Computed properties of KMnH3 (Pm-3m)

KMnH3 was derived from RbVH3 (Pm-3m; itself a randomly generated crystal) by replacing V by Mn, then replacing Rb by K.

VASP relaxed the cell in PBEsol, with PBE PAW potentials (H, K_sv, Mn_pv), a 520 eV cutoff, Gaussian smearing of 0.02 eV. That geometry also served for the hybrid PBE0 (VASP). A copy was also relaxed with the machine-learned potential SevenNet-0.

Computing times, on virtual CPUs of a shared server
Method | k-points | One run
PBEsol (VASP) | 5×5×5 | 77 s on 1 CPU
r2SCAN (VASP) | 5×5×5 | 96 s on 6 CPUs
PBE0 (VASP) | 3×3×3 | 11 min on 2 CPUs
SevenNet-0 | n/a | under 1 s on 1 CPU
One run is the wall time to compute the 10-atom cell from scratch, at fixed geometry with those k-points, plus any analysis of its bands, orbitals and charges, which differs between methods.

The PBE0 k-mesh misses a band edge, which was reached by a step of 0.08 eV along the PBEsol bands. The formation energy's elemental references include antiferromagnetic fcc Mn. Bulk KMnH3 was computed with one antiparallel order, which can lower its symmetry. At its relaxed geometry under PBEsol, the parallel order ends within 15 meV per magnetic atom, so the true order is left open.

The crystal is cubic (Pm-3m). Its 10-atom cell in POSCAR format:
KMnH3
1.0
3.8818 3.8818 0
3.8818 0 3.8818
3.8818 -3.8818 0
H Mn K
6 2 2
Direct
0 0.5 0
0.5 0 0
0 0.5 0.5
0.5 0.5 0.5
0 0 0.5
0.5 0.5 0
0.25 0.5 0.75
0.75 0.5 0.25
0 0 0
0.5 0 0.5

Band gap (eV): PBEsol gives 0.96, PBE0 gives 4.27
Formation energy (eV/atom): PBEsol gives 0.031, SevenNet-0 gives −0.046
Volume per atom (Å³): PBEsol gives 11.70, SevenNet-0 gives 11.36
Bulk modulus (GPa): PBEsol gives 46, SevenNet-0 gives 38

In PBEsol the gap is indirect; the valence edge is mainly Mn d; the conduction edge is mainly Mn d. r2SCAN in the program VASP disagrees on the formation energy, giving −0.187 eV/atom.

At 0 K, PBEsol finds no imaginary vibration at the zone centre, though SevenNet-0 finds it unstable, with imaginary vibration at the zone centre (down to 286i cm⁻¹). In PBEsol it is unstable against its elements.